Relaxed structures: Al0.8125Ga0.1875As/Al0.0625Ga0.9375As on GaAs(001)

Each layer is strained to the substrate's lattice, and an alloy is one quasirandom cell.

A superlattice of the two layers (Al21As48Ga27), relaxed in r2SCAN:
96
Lattice="7.9917 0 0 0 7.9917 0 0 0 33.9812" pbc="T T T"
Al 0.001 3.998 0.711
Ga 3.996 3.997 0.714
Al 0.001 7.991 0.715
Al 3.995 7.99 0.72
As 1.998 0 2.134
As 5.994 0.004 2.132
As 1.995 3.995 2.133
As 5.997 3.992 2.132
Al 1.998 5.992 3.547
Ga 5.992 5.992 3.55
Al 1.998 1.999 3.551
Al 5.993 1.999 3.554
As 0 1.998 4.968
As 3.995 1.994 4.968
As 0.003 5.994 4.969
As 3.993 5.998 4.969
Al 3.998 0.001 6.391
Al 7.991 0.001 6.387
Ga 3.997 3.996 6.385
Al 7.99 3.996 6.383
As 5.994 0 7.808
As 1.994 3.997 7.805
As 5.997 3.996 7.807
As 1.998 7.991 7.806
Al 1.999 1.999 9.223
Al 5.993 1.999 9.224
Al 1.999 5.993 9.223
Al 5.993 5.993 9.224
As 3.996 1.994 10.641
As 7.991 1.999 10.641
As 0 5.994 10.64
As 3.996 5.997 10.64
Al 0.001 3.998 12.057
Ga 3.997 3.997 12.059
Al 0 7.991 12.06
Al 3.995 7.99 12.064
As 1.997 0.001 13.478
As 5.994 0.003 13.477
As 1.996 3.995 13.478
As 5.996 3.993 13.477
Al 1.999 1.999 14.895
Al 5.992 1.998 14.899
Al 1.999 5.992 14.89
Ga 5.992 5.992 14.895
As 0 1.997 16.309
As 3.995 1.997 16.31
As 0.003 5.995 16.309
As 3.993 5.994 16.311
Ga 3.997 0 17.731
Al 7.99 0.001 17.725
Ga 3.997 3.996 17.728
Ga 7.991 3.997 17.725
As 5.996 0 19.141
As 1.998 3.997 19.141
As 5.994 3.996 19.142
As 1.995 7.99 19.139
Ga 1.999 1.998 20.554
Ga 5.992 1.998 20.555
Ga 1.999 5.994 20.555
Ga 5.992 5.994 20.555
As 0 1.998 21.967
As 3.996 1.999 21.968
As 0 5.994 21.968
As 3.996 5.993 21.969
Ga 0 0 23.381
Ga 3.996 0 23.381
Ga 0 3.996 23.381
Ga 3.996 3.996 23.381
As 1.998 0 24.795
As 5.994 0 24.794
As 1.999 3.996 24.794
As 5.993 3.996 24.794
Ga 1.998 1.999 26.207
Ga 5.994 1.999 26.207
Ga 1.998 5.992 26.207
Ga 5.994 5.992 26.207
As 0 1.995 27.623
As 3.996 1.998 27.622
As 0 5.996 27.623
As 3.996 5.994 27.622
Al 0 0 29.037
Ga 3.996 0 29.038
Ga 0 3.996 29.032
Ga 3.996 3.996 29.035
As 1.997 0 30.45
As 5.994 0 30.449
As 1.998 3.995 30.448
As 5.994 3.996 30.447
Ga 1.999 1.999 31.865
Ga 5.992 1.999 31.864
Ga 2 5.992 31.864
Ga 5.992 5.992 31.864
As 3.997 1.996 33.284
As 7.99 1.998 33.283
As 0 5.995 33.282
As 3.996 5.995 33.282
